Relaxed structures from a DFT study of C on B's site in Al7BN8 (Cm)

They can include metastable forms and reference structures, such as a clean host or a free molecule. Learned potentials proposed many of the starting structures, and made any amorphous part.

A periodic cell (Al42B5CN48, charge -1), relaxed in r2SCAN:
96
Lattice="9.7657 0 0.0055 4.8829 -9.1373 0.0027 -0.0177 0 -10.5579" pbc="T T T"
Al 9.861 -3.071 -10.551
Al 9.72 -6.111 -10.543
N 12.867 -6.073 -10.528
N 7.984 -3.064 -10.531
Al 4.836 -3.026 -10.546
Al 7.303 -7.751 -9.65
N 5.42 -7.62 -9.685
Al 12.242 -7.576 -9.654
Al 7.357 -1.562 -9.657
N 10.304 -1.516 -9.681
Al 2.421 -1.387 -9.653
N 10.37 -7.599 -9.624
Al 2.462 -4.581 -9.641
Al 7.345 -4.557 -9.639
N 10.345 -4.605 -9.63
N 5.463 -4.531 -9.633
N 5.486 -1.536 -9.627
Al 4.904 -7.585 -7.908
Al 4.935 -4.574 -7.857
Al 9.818 -4.562 -7.853
Al 9.786 -1.553 -7.905
C 2.211 -0.004 -7.943
N 7.914 -7.756 -7.841
Al 9.828 -7.645 -7.842
N 12.772 -7.485 -7.802
N 3.017 -4.674 -7.795
N 7.9 -4.465 -7.792
N 7.889 -1.654 -7.806
Al 4.946 -1.49 -7.844
N 3.032 -1.38 -7.839
N 0.876 0.001 -7.165
N 5.527 -6.104 -7.011
Al 7.37 -6.136 -6.967
N 10.575 -6.088 -7.012
B 12.207 -6.08 -6.992
B 7.324 -3.059 -6.994
Al 2.487 -3.002 -6.969
N 5.691 -3.046 -7.015
N 10.411 -3.032 -7.008
Al 7.37 0 -6.965
N 10.402 -9.136 -6.935
N 12.758 -6.085 -5.411
N 7.875 -3.053 -5.414
Al 4.886 -6.086 -5.285
Al 9.769 -3.051 -5.282
Al 5.022 -3.033 -5.25
Al 0.301 0.001 -5.302
N 8.117 -0.001 -5.284
N 8.023 -6.095 -5.244
Al 9.904 -6.103 -5.249
N 3.141 -3.042 -5.246
Al 4.854 0.001 -5.184
N 3.081 0 -4.859
Al 12.316 -7.654 -4.376
N 5.51 -7.564 -4.36
N 5.505 -4.59 -4.362
Al 7.387 -4.595 -4.365
Al 2.505 -4.544 -4.368
N 10.388 -4.547 -4.36
N 10.393 -1.572 -4.358
Al 7.432 -1.484 -4.379
Al 7.399 -7.553 -4.269
N 10.449 -7.617 -4.343
Al 2.516 -1.584 -4.271
N 5.566 -1.519 -4.345
Al 4.963 -7.618 -2.585
Al 9.843 -7.593 -2.584
Al 4.959 -4.554 -2.58
Al 9.841 -4.581 -2.578
Al 4.96 -1.543 -2.586
Al 9.848 -1.518 -2.583
N 12.818 -7.743 -2.515
N 7.924 -7.405 -2.454
N 7.927 -4.674 -2.52
N 3.046 -4.465 -2.523
N 3.041 -1.734 -2.457
N 7.938 -1.396 -2.518
N 10.598 -9.136 -1.751
Al 2.527 -0.001 -1.768
N 5.701 -6.08 -1.739
B 7.351 -6.102 -1.681
N 10.425 -6.089 -1.699
Al 12.265 -6.094 -1.701
N 10.584 -3.056 -1.735
B 2.468 -3.037 -1.684
N 5.542 -3.046 -1.701
Al 7.381 -3.044 -1.703
N 0.677 0.001 -1.743
B 7.338 -0.001 -1.736
N 7.841 -6.105 -0.092
N 2.957 -3.033 -0.095
N 3.182 0 -0.07
N 7.848 -0.001 -0.133
Al 9.911 -9.136 0.005
Al 4.995 -6.066 0.003
Al 9.74 0.001 -0.03

A periodic cell (Al42B5CN48, atomic moments summing to 0.6 μB), relaxed in r2SCAN:
96
Lattice="9.7657 0 0.0055 4.8829 -9.1373 0.0027 -0.0177 0 -10.5579" pbc="T T T"
N 8.009 -9.124 -10.519
Al 9.893 -9.132 -10.525
Al 5.014 -6.096 -10.534
N 12.909 -6.092 -10.527
Al 4.858 -3.057 -10.536
Al 9.876 -3.06 -10.516
N 8 -3.043 -10.527
Al -0.008 -0.014 -10.549
Al 7.396 -7.56 -9.708
N 10.459 -7.6 -9.677
N 5.507 -7.653 -9.639
Al 12.31 -7.6 -9.642
Al 2.476 -4.621 -9.628
N 5.502 -4.554 -9.629
Al 7.386 -4.553 -9.637
N 10.354 -4.613 -9.622
N 5.454 -1.552 -9.612
Al 7.35 -1.557 -9.636
Al 2.47 -1.464 -9.618
N 10.364 -1.508 -9.606
N 8.109 -7.185 -8.113
Al 9.859 -7.534 -7.919
Al 4.961 -4.583 -7.853
Al 5.044 -7.621 -7.845
N 12.867 -7.512 -7.783
N 3.051 -4.715 -7.789
Al 9.797 -4.592 -7.846
N 7.886 -4.312 -7.77
N 7.89 -1.612 -7.79
Al 9.787 -1.594 -7.846
Al 4.937 -1.484 -7.83
N 2.974 -1.418 -7.689
N 10.388 -9.084 -7.017
Al 12.242 -9.111 -6.981
N 5.557 -6.089 -6.977
N 10.653 -6.077 -6.996
B 12.245 -6.087 -6.97
Al 7.4 -5.984 -7.017
N 10.401 -3.081 -6.974
N 5.668 -3.022 -7.004
B 7.322 -3.018 -7.004
Al 2.466 -3.134 -6.936
N 0.881 -0.118 -6.945
C 2.319 -0.418 -6.768
N 12.758 -6.111 -5.368
N 7.842 -3.039 -5.384
N 2.93 -0.117 -5.432
Al 4.883 -6.105 -5.271
N 8.016 -6.097 -5.274
Al 9.896 -6.11 -5.266
Al 9.738 -3.072 -5.257
Al 4.865 -0.012 -5.307
N 3.119 -3.088 -5.224
Al 4.996 -3.06 -5.246
Al 0.085 -0.041 -5.207
N 7.991 -0.015 -5.25
N 10.356 -7.665 -4.364
Al 12.244 -7.661 -4.355
N 5.488 -7.618 -4.362
Al 7.36 -7.596 -4.411
Al 7.37 -4.608 -4.373
N 5.464 -1.5 -4.355
Al 7.35 -1.504 -4.354
Al 2.486 -4.575 -4.336
N 5.489 -4.605 -4.35
N 10.373 -4.566 -4.344
Al 2.464 -1.636 -4.305
N 10.359 -1.582 -4.32
Al 4.958 -7.637 -2.573
Al 9.828 -7.621 -2.582
N 7.918 -7.532 -2.573
Al 4.948 -4.563 -2.571
Al 9.83 -4.595 -2.569
Al 4.95 -1.544 -2.564
N 12.802 -7.753 -2.516
N 7.913 -4.688 -2.546
N 3.032 -4.451 -2.496
N 3.032 -1.676 -2.488
Al 9.82 -1.529 -2.545
N 7.908 -1.408 -2.515
N 5.7 -6.096 -1.749
B 7.338 -6.058 -1.743
N 10.426 -6.108 -1.721
Al 12.265 -6.109 -1.684
B 2.447 -3.059 -1.695
N 5.535 -3.055 -1.699
Al 7.377 -3.058 -1.695
N 10.584 -3.061 -1.712
N 0.663 -0.013 -1.709
Al 2.505 -0.008 -1.698
N 5.706 -0.013 -1.734
B 7.339 -0.016 -1.712
N 7.864 -6.061 -0.237
N 2.973 -3.045 -0.073
N 7.883 -0.025 -0.125
Al 9.764 -6.117 0.005

A periodic cell (Al42B5CN48, charge +1), relaxed in r2SCAN:
96
Lattice="9.7657 0 0.0055 4.8829 -9.1373 0.0027 -0.0177 0 -10.5579" pbc="T T T"
Al 9.901 -3.072 -10.551
Al 4.998 -6.102 -10.549
N 8.031 -3.073 -10.549
N 3.131 -0.038 -10.54
Al 5.015 -0.032 -10.55
Al 7.346 -7.696 -9.673
Al 12.237 -7.608 -9.661
Al 2.506 -4.624 -9.667
N 5.479 -4.554 -9.65
Al 7.365 -4.547 -9.654
Al 2.517 -1.595 -9.719
N 5.563 -1.567 -9.696
Al 7.415 -1.571 -9.669
N 10.39 -1.508 -9.652
N 5.486 -7.658 -9.64
N 10.334 -7.612 -9.622
N 10.39 -4.611 -9.644
N 3.189 -1.866 -8.071
Al 4.91 -7.554 -7.897
Al 4.93 -4.577 -7.877
Al 9.856 -4.583 -7.871
Al 4.974 -1.621 -7.938
Al 9.91 -1.573 -7.878
Al 9.861 -7.672 -7.838
N 12.788 -7.553 -7.808
N 3.018 -4.83 -7.799
N 7.946 -4.463 -7.815
N 7.983 -1.66 -7.806
N 7.847 -7.813 -7.672
N 5.83 -9.033 -6.954
N 5.532 -6.09 -7
N 10.567 -6.134 -7.018
B 12.223 -6.132 -7.017
Al 2.523 -3.163 -7.037
N 5.765 -3.083 -7.023
B 7.357 -3.069 -6.992
N 10.441 -3.072 -6.989
N 5.524 -0.075 -7.042
Al 7.373 -0.054 -7.005
Al 7.354 -6.004 -6.942
C 7.205 -8.731 -6.771
N 7.811 -9.052 -5.527
N 12.737 -6.124 -5.407
N 7.875 -3.053 -5.399
Al 4.863 -6.09 -5.28
Al 9.896 -6.096 -5.26
N 3.141 -3.064 -5.294
Al 5.019 -3.055 -5.287
Al 9.766 -3.066 -5.282
Al 4.903 -0.007 -5.331
N 8.009 -0.012 -5.275
Al 4.976 -9.135 -5.197
N 8.014 -6.075 -5.246
N 10.354 -7.662 -4.377
Al 12.244 -7.659 -4.373
Al 2.496 -4.557 -4.39
N 5.498 -4.599 -4.37
Al 7.377 -4.583 -4.35
N 10.382 -4.557 -4.362
Al 2.474 -1.6 -4.405
N 10.38 -1.553 -4.376
N 5.475 -1.493 -4.392
Al 7.369 -1.504 -4.375
N 5.496 -7.586 -4.349
Al 7.356 -7.498 -4.303
Al 4.942 -7.637 -2.568
Al 9.846 -7.623 -2.581
Al 4.953 -4.566 -2.593
Al 9.837 -4.601 -2.585
N 3.036 -4.474 -2.56
N 3.047 -1.631 -2.59
Al 4.955 -1.54 -2.604
Al 9.846 -1.534 -2.583
N 12.797 -7.762 -2.537
N 7.927 -7.502 -2.509
N 7.919 -4.719 -2.513
N 7.927 -1.412 -2.54
N 10.594 -3.07 -1.759
N 5.713 -0.012 -1.753
N 5.708 -6.102 -1.744
B 7.332 -6.096 -1.715
N 10.424 -6.111 -1.718
Al 12.265 -6.112 -1.716
B 2.459 -3.117 -1.749
N 5.551 -3.054 -1.748
Al 7.389 -3.057 -1.708
N 0.666 -0.015 -1.731
Al 2.508 -0.027 -1.718
B 7.341 -0.015 -1.731
N 2.99 -3.103 -0.237
N 7.866 -6.122 -0.097
N 7.882 -0.008 -0.142
Al 9.768 -6.105 0.001
N 12.908 -6.126 0.008
Al 4.893 -3.053 -0.027
Al 9.773 -0.018 -0.012

A periodic cell (Al105B14CN120, charge +1), relaxed in r2SCAN:
240
Lattice="9.7746 -9.1373 5.2844 -9.7746 -9.1373 -5.2844 4.8652 -9.1373 -10.5552" pbc="T T T"
N -1.716 -20.085 -13.31
Al -4.857 -16.663 -13.167
Al 0.054 -22.877 -13.139
Al 0.098 -16.785 -13.108
Al 0.073 -13.688 -13.142
N -1.928 -16.926 -12.938
N 0.855 -21.363 -12.295
N 0.627 -18.331 -12.312
N -4.24 -15.198 -12.269
N 0.79 -15.234 -12.29
Al -2.417 -15.114 -12.216
C -2.566 -17.85 -12.048
N -1.963 -18.168 -10.794
N 2.972 -21.326 -10.67
N 2.962 -15.224 -10.679
N -1.905 -12.165 -10.68
Al 0.123 -21.329 -10.56
Al 0.015 -18.264 -10.6
Al -4.914 -15.204 -10.55
Al -0.002 -12.168 -10.552
N 3.131 -24.369 -10.535
N 3.108 -18.278 -10.546
N -1.756 -15.191 -10.519
Al 0.129 -15.207 -10.526
N 3.137 -12.174 -10.531
N 0.568 -19.759 -9.662
Al 2.474 -19.768 -9.654
N 0.586 -16.779 -9.653
Al 2.485 -16.783 -9.651
N 5.486 -25.915 -9.627
Al 2.481 -22.88 -9.648
N 5.488 -22.818 -9.632
N 5.485 -19.823 -9.637
N -4.276 -16.701 -9.623
N 5.481 -16.728 -9.639
Al -2.414 -16.618 -9.575
N -4.271 -13.72 -9.642
Al -2.392 -13.693 -9.626
N 0.614 -13.667 -9.631
Al 2.498 -13.662 -9.639
N 5.497 -13.727 -9.634
N 0.626 -10.678 -9.627
Al 2.508 -10.682 -9.638
N 5.516 -10.625 -9.636
Al 4.937 -22.823 -7.861
Al 0.061 -19.801 -7.87
Al 4.942 -19.777 -7.861
Al 9.838 -19.811 -7.852
Al 4.948 -16.767 -7.859
Al 9.834 -16.753 -7.856
Al 0.082 -16.739 -7.857
Al -4.822 -13.69 -7.864
Al 0.083 -13.706 -7.851
Al 4.963 -13.7 -7.854
Al -4.811 -10.67 -7.864
Al 5.025 -10.688 -7.866
Al 0.073 -10.644 -7.856
N 3.026 -22.967 -7.799
N 7.929 -22.71 -7.809
N 7.916 -19.932 -7.794
N 3.022 -19.671 -7.81
N 3.026 -16.877 -7.807
N 7.919 -16.664 -7.805
N -1.837 -16.625 -7.791
N 7.911 -13.947 -7.786
N -1.838 -13.821 -7.794
N 3.046 -13.57 -7.791
N -6.726 -10.784 -7.819
N 3.098 -10.752 -7.791
N -1.841 -10.531 -7.799
N 3.037 -7.488 -7.802
N 0.646 -21.314 -7.007
Al 2.486 -21.313 -6.987
N 5.704 -21.308 -7.012
B 7.334 -21.284 -6.993
N 10.428 -21.321 -6.985
N 0.816 -18.274 -7.022
B 2.447 -18.271 -7.002
N 5.535 -18.276 -6.991
Al 7.377 -18.283 -6.976
N 10.593 -18.281 -7.01
B 7.345 -15.254 -7.018
N -4.059 -15.22 -7.016
B -2.431 -15.205 -6.978
N 0.664 -15.224 -6.998
Al 2.507 -15.226 -6.979
N 5.696 -15.241 -7.014
N 10.429 -15.247 -6.989
Al 7.412 -12.284 -7.021
B -7.306 -12.209 -7.016
N -4.221 -12.185 -7.01
Al -2.383 -12.174 -6.979
N 0.846 -12.17 -7.015
B 2.473 -12.187 -6.983
N 5.562 -12.184 -6.981
N -4.061 -9.132 -7.02
B -2.43 -9.13 -7.001
N 0.664 -9.132 -6.994
Al 2.497 -9.133 -6.986
N 5.832 -9.006 -6.937
N -6.785 -12.226 -5.493
N 2.977 -18.273 -5.407
N 12.754 -18.273 -5.396
N -1.899 -15.225 -5.405
N 7.865 -15.239 -5.389
N 2.99 -12.181 -5.392
N -1.898 -9.123 -5.406
N 2.971 -6.088 -5.403
N 3.13 -21.32 -5.264
Al 5.006 -21.308 -5.255
Al 0.131 -18.273 -5.26
Al 4.877 -18.272 -5.275
N 8.025 -18.276 -5.252
Al 9.901 -18.276 -5.253
Al 0.003 -15.226 -5.279
N 3.143 -15.229 -5.253
Al 5.021 -15.234 -5.257
Al 9.761 -15.237 -5.276
Al -4.884 -12.187 -5.292
N -1.725 -12.191 -5.264
Al 0.146 -12.184 -5.258
Al 4.883 -12.191 -5.277
N 8.017 -12.185 -5.271
Al -4.743 -9.154 -5.261
Al -9.768 -9.144 -5.29
Al -0.005 -9.132 -5.281
N 3.139 -9.126 -5.259
Al 0.114 -6.091 -5.259
N -6.625 -9.157 -5.249
Al 4.984 -9.119 -5.182
N 0.614 -19.822 -4.366
Al 2.496 -19.826 -4.371
N 5.5 -19.767 -4.356
Al 7.379 -19.753 -4.357
Al -2.384 -16.783 -4.371
N 5.498 -16.779 -4.351
Al 7.38 -16.786 -4.364
N 0.618 -16.725 -4.362
Al 2.5 -16.721 -4.367
N 10.387 -16.729 -4.351
Al 12.259 -16.723 -4.372
N -4.269 -13.683 -4.361
Al -2.384 -13.67 -4.367
N 0.629 -13.732 -4.36
Al 2.506 -13.744 -4.36
N 5.5 -13.68 -4.354
Al 7.383 -13.683 -4.368
N 10.375 -13.733 -4.357
Al -7.232 -10.714 -4.421
N -4.208 -10.695 -4.411
Al -2.356 -10.694 -4.387
N 5.498 -10.678 -4.36
Al 7.358 -10.724 -4.38
N 0.62 -10.628 -4.363
Al 2.494 -10.629 -4.365
Al -7.294 -7.681 -4.39
Al -2.402 -7.583 -4.367
N 0.607 -7.636 -4.359
Al 2.48 -7.636 -4.361
N 0.598 -4.541 -4.368
Al 2.478 -4.531 -4.374
N -4.309 -7.594 -4.338
Al 0.082 -16.771 -2.585
Al 9.841 -16.761 -2.577
Al 4.961 -16.743 -2.576
Al 0.086 -13.699 -2.584
Al 4.96 -13.725 -2.576
Al 9.838 -13.692 -2.58
N 7.921 -10.763 -2.55
Al -4.782 -10.748 -2.647
Al 0.081 -10.677 -2.582
Al 4.958 -10.65 -2.567
Al 0.066 -7.605 -2.579
Al 4.946 -7.615 -2.553
Al 0.069 -4.581 -2.585
N 3.038 -4.463 -2.55
N -1.833 -16.885 -2.528
N 7.927 -16.875 -2.519
N 3.043 -16.628 -2.514
N 3.045 -13.842 -2.51
N -1.824 -13.598 -2.526
N 7.92 -13.579 -2.518
N -1.829 -10.797 -2.534
N 3.044 -10.54 -2.527
N 3.037 -7.742 -2.525
N -1.861 -7.495 -2.523
N -1.853 -4.7 -2.523
N 0.673 -18.278 -1.714
Al 2.514 -18.285 -1.704
Al -2.373 -15.239 -1.711
N 0.833 -15.236 -1.737
B 2.454 -15.244 -1.726
N 5.542 -15.233 -1.704
Al 7.382 -15.232 -1.702
N 10.591 -15.226 -1.731
B 12.214 -15.214 -1.706
B -2.417 -12.214 -1.721
N 0.669 -12.188 -1.717
Al 2.507 -12.188 -1.702
N 5.709 -12.185 -1.739
B 7.332 -12.197 -1.72
Al -2.382 -9.165 -1.722
N 0.824 -9.14 -1.74
B 2.454 -9.139 -1.717
N 5.546 -9.134 -1.716
Al 7.387 -9.135 -1.699
B -2.423 -6.092 -1.72
N 0.654 -6.092 -1.72
Al 2.496 -6.093 -1.707
N 0.822 -3.051 -1.748
Al -2.37 -3.042 -1.702
N 2.982 -15.248 -0.086
N 7.864 -12.18 -0.131
N 2.986 -9.144 -0.127
Al 0.138 -15.222 0.013
Al 4.879 -15.23 0.009
N 8.012 -15.232 0.026
Al 0.003 -12.181 -0.002
N 3.145 -12.187 0.024
Al 5.021 -12.183 0.024
Al 9.765 -12.177 -0.003
Al 0.128 -9.139 0.017
Al 4.885 -9.138 0.006
N 8.027 -9.137 0.02
Al 0.005 -6.088 0.001
N 3.143 -6.105 0.015
Al 5.018 -6.093 0.027
Al 0.149 -3.046 0.017
Al 2.502 -13.674 0.909
N 5.505 -13.733 0.921
Al 7.384 -13.736 0.912
Al 2.501 -10.694 0.91
N 5.505 -10.636 0.923
Al 7.388 -10.625 0.913
Al 2.5 -7.592 0.91
N 5.511 -7.642 0.92
Al 2.518 -4.609 0.91
Al 9.859 -10.651 2.698
N 7.941 -10.537 2.755
B 7.356 -9.14 3.555

A periodic cell (Al105B14CN120, charge -1), relaxed in r2SCAN:
240
Lattice="9.7746 -9.1373 5.2844 -9.7746 -9.1373 -5.2844 4.8652 -9.1373 -10.5552" pbc="T T T"
C -2.679 -18.276 -13.225
Al -4.868 -16.72 -13.195
Al 0.045 -22.836 -13.136
Al 0.058 -19.763 -13.126
N -1.854 -19.667 -13.129
N -1.854 -16.881 -13.13
Al 0.058 -16.786 -13.126
Al 0.045 -13.714 -13.136
N 0.806 -21.309 -12.291
N -4.244 -15.247 -12.289
N 0.807 -15.24 -12.291
N 0.622 -18.275 -12.214
Al -2.403 -15.275 -12.245
N 2.98 -21.318 -10.683
N 2.981 -15.231 -10.682
N -1.915 -12.184 -10.684
N 3.107 -24.353 -10.551
Al -4.889 -15.227 -10.564
Al -0.017 -12.19 -10.564
N 3.107 -12.196 -10.551
Al 0.119 -21.309 -10.528
Al -0.051 -18.274 -10.462
N 3.14 -18.274 -10.526
N -1.758 -15.231 -10.519
Al 0.12 -15.24 -10.529
N -1.828 -18.275 -10.144
N 5.426 -25.897 -9.687
Al 2.481 -22.867 -9.652
Al 2.481 -13.681 -9.652
Al 2.477 -10.699 -9.666
N 5.426 -10.652 -9.687
N 5.483 -22.818 -9.643
N 0.646 -19.798 -9.612
Al 2.501 -19.767 -9.639
N 5.493 -19.823 -9.635
N 0.647 -16.751 -9.612
Al 2.501 -16.781 -9.638
N -4.265 -16.702 -9.635
N 5.494 -16.726 -9.635
N -4.276 -13.726 -9.64
Al -2.394 -13.735 -9.641
N 0.602 -13.68 -9.638
N 5.483 -13.731 -9.643
N 0.598 -10.688 -9.649
Al -2.375 -16.691 -9.536
Al 4.955 -22.86 -7.863
Al 4.958 -19.788 -7.856
Al 9.827 -19.816 -7.861
Al 4.958 -16.761 -7.856
Al 0.066 -16.728 -7.851
Al 9.828 -16.734 -7.861
Al -4.811 -13.687 -7.856
Al 0.065 -13.714 -7.858
Al 4.955 -13.689 -7.864
Al -4.818 -10.667 -7.867
Al 4.906 -10.692 -7.91
Al 0.077 -10.648 -7.865
N 3.036 -22.97 -7.809
N 7.905 -22.748 -7.793
N 7.913 -19.929 -7.801
Al 0.066 -19.822 -7.85
N 3.046 -19.674 -7.793
N 3.046 -16.875 -7.793
N 7.914 -16.62 -7.801
N -1.85 -13.809 -7.791
N 7.905 -13.801 -7.793
N 3.036 -13.579 -7.809
N -6.737 -10.79 -7.836
N 3.012 -10.792 -7.817
N -1.839 -10.531 -7.808
N 3.012 -7.482 -7.817
N -1.85 -16.549 -7.705
N 5.75 -9.137 -7.162
N 0.661 -21.333 -6.985
Al 2.499 -21.325 -6.986
N 5.702 -21.328 -7.015
B 7.329 -21.336 -6.994
N 10.411 -21.33 -7
N 0.816 -18.275 -7.016
B 2.451 -18.274 -6.999
N 5.544 -18.274 -6.994
Al 7.383 -18.274 -6.985
N 10.571 -18.275 -7.023
N -4.069 -15.216 -7.006
B -2.425 -15.221 -6.966
N 0.662 -15.216 -6.986
Al 2.499 -15.225 -6.987
N 5.702 -15.221 -7.015
B 7.329 -15.213 -6.995
N 10.411 -15.219 -7
B -7.321 -12.176 -7.007
N -4.23 -12.17 -6.99
Al -2.387 -12.169 -6.977
N 0.82 -12.182 -7.02
B 2.446 -12.186 -7.005
N 5.531 -12.165 -7.005
Al 7.371 -12.137 -6.961
N -4.045 -9.137 -7.033
B -2.423 -9.137 -7.013
N 0.67 -9.137 -6.999
Al 2.513 -9.137 -6.986
N 2.978 -18.274 -5.404
N 12.716 -18.274 -5.412
N -1.911 -15.2 -5.365
N 7.859 -15.227 -5.4
N 2.986 -12.185 -5.411
N -6.813 -12.148 -5.417
N -6.585 -9.137 -5.361
N -1.89 -9.137 -5.406
N 2.986 -6.089 -5.41
N 3.137 -21.325 -5.263
Al 5.012 -21.32 -5.257
Al 0.118 -18.275 -5.262
Al 4.879 -18.274 -5.279
N 8.016 -18.274 -5.259
Al 9.892 -18.275 -5.261
Al -0.011 -15.216 -5.276
N 3.137 -15.224 -5.263
Al 5.012 -15.228 -5.257
Al 9.758 -15.222 -5.28
Al -4.915 -12.153 -5.276
N -1.739 -12.168 -5.253
Al 0.14 -12.173 -5.259
Al 4.886 -12.184 -5.28
Al -4.737 -9.138 -5.278
Al 0.008 -9.137 -5.283
N 3.235 -9.137 -5.291
Al 5.193 -9.137 -5.293
N -1.74 -6.106 -5.253
Al 0.139 -6.101 -5.259
N 8.016 -12.181 -5.235
N 0.607 -19.826 -4.371
Al 2.489 -19.835 -4.383
N 5.5 -19.771 -4.361
Al 7.381 -19.766 -4.367
Al -2.394 -16.777 -4.372
N 5.5 -16.777 -4.361
Al 7.381 -16.783 -4.366
N 0.607 -16.723 -4.371
Al 2.489 -16.714 -4.383
N 10.373 -16.724 -4.364
Al 12.252 -16.712 -4.381
N -4.284 -13.657 -4.36
N 0.621 -13.721 -4.362
Al 2.501 -13.734 -4.369
N 5.498 -13.685 -4.355
Al 7.38 -13.676 -4.357
N 10.376 -13.732 -4.354
Al -2.401 -13.649 -4.36
N -4.256 -10.672 -4.351
Al -2.383 -10.682 -4.364
N 5.509 -10.709 -4.351
N 0.647 -10.626 -4.365
Al 2.542 -10.613 -4.385
Al -7.333 -10.518 -4.381
Al -7.333 -7.756 -4.381
Al 2.542 -7.662 -4.385
N -4.256 -7.603 -4.351
Al -2.383 -7.593 -4.364
N 0.647 -7.649 -4.365
N 0.62 -4.553 -4.362
Al 2.5 -4.54 -4.368
Al 7.399 -10.721 -4.251
Al 0.069 -16.759 -2.594
Al 9.851 -16.764 -2.58
Al 4.956 -16.744 -2.583
N 3.038 -16.621 -2.552
Al 0.076 -13.684 -2.589
Al 4.963 -13.724 -2.572
Al 9.839 -13.697 -2.574
Al 0.09 -10.664 -2.587
Al 4.968 -10.653 -2.578
Al 0.09 -7.61 -2.587
Al 4.968 -7.621 -2.578
Al 0.076 -4.591 -2.59
N -1.851 -16.874 -2.529
N 7.935 -16.88 -2.523
N 3.046 -13.831 -2.525
N -1.843 -13.566 -2.523
N 7.924 -13.603 -2.507
N -1.833 -10.773 -2.52
N 3.052 -10.534 -2.523
N 3.052 -7.74 -2.523
N -1.833 -7.502 -2.52
N -1.843 -4.708 -2.523
N 3.046 -4.443 -2.525
N 7.925 -10.863 -2.421
Al 2.503 -18.274 -1.753
N 0.817 -15.223 -1.758
N 0.818 -3.051 -1.759
N 0.657 -18.274 -1.739
Al -2.388 -15.218 -1.719
B 2.454 -15.236 -1.722
N 5.544 -15.241 -1.706
Al 7.387 -15.242 -1.692
N 10.594 -15.23 -1.735
B 12.221 -15.226 -1.72
B -2.422 -12.173 -1.719
N 0.67 -12.178 -1.721
Al 2.512 -12.185 -1.707
N 5.705 -12.195 -1.722
B 7.349 -12.191 -1.681
Al -2.393 -9.137 -1.684
N 0.84 -9.137 -1.737
B 2.469 -9.137 -1.723
N 5.558 -9.137 -1.721
Al 7.403 -9.137 -1.713
B -2.422 -6.101 -1.719
N 0.67 -6.097 -1.721
Al 2.512 -6.089 -1.707
Al -2.388 -3.056 -1.72
N 2.961 -15.263 -0.133
N 7.863 -12.212 -0.08
N 2.992 -9.137 -0.122
Al 4.859 -15.259 0.009
Al 0.122 -15.211 -0.007
Al 0.01 -12.18 -0.005
N 3.136 -12.199 0.027
Al 5.013 -12.2 0.028
Al 9.763 -12.196 0.009
Al 0.146 -9.137 0.019
Al 4.894 -9.137 -0.004
N 8.016 -9.137 0.03
Al 0.01 -6.095 -0.005
N 3.136 -6.075 0.027
Al 5.013 -6.075 0.028
Al 0.122 -3.063 -0.008
N 5.49 -13.755 0.925
Al 7.373 -13.763 0.925
Al 2.5 -13.708 0.907
Al 2.508 -10.7 0.909
N 5.499 -10.642 0.917
Al 7.381 -10.635 0.912
Al 2.509 -7.575 0.909
N 5.499 -7.633 0.917
Al 2.5 -4.566 0.907
Al 9.844 -10.653 2.691
N 7.924 -10.538 2.756
B 7.336 -9.137 3.552
Al 9.743 -9.137 5.253
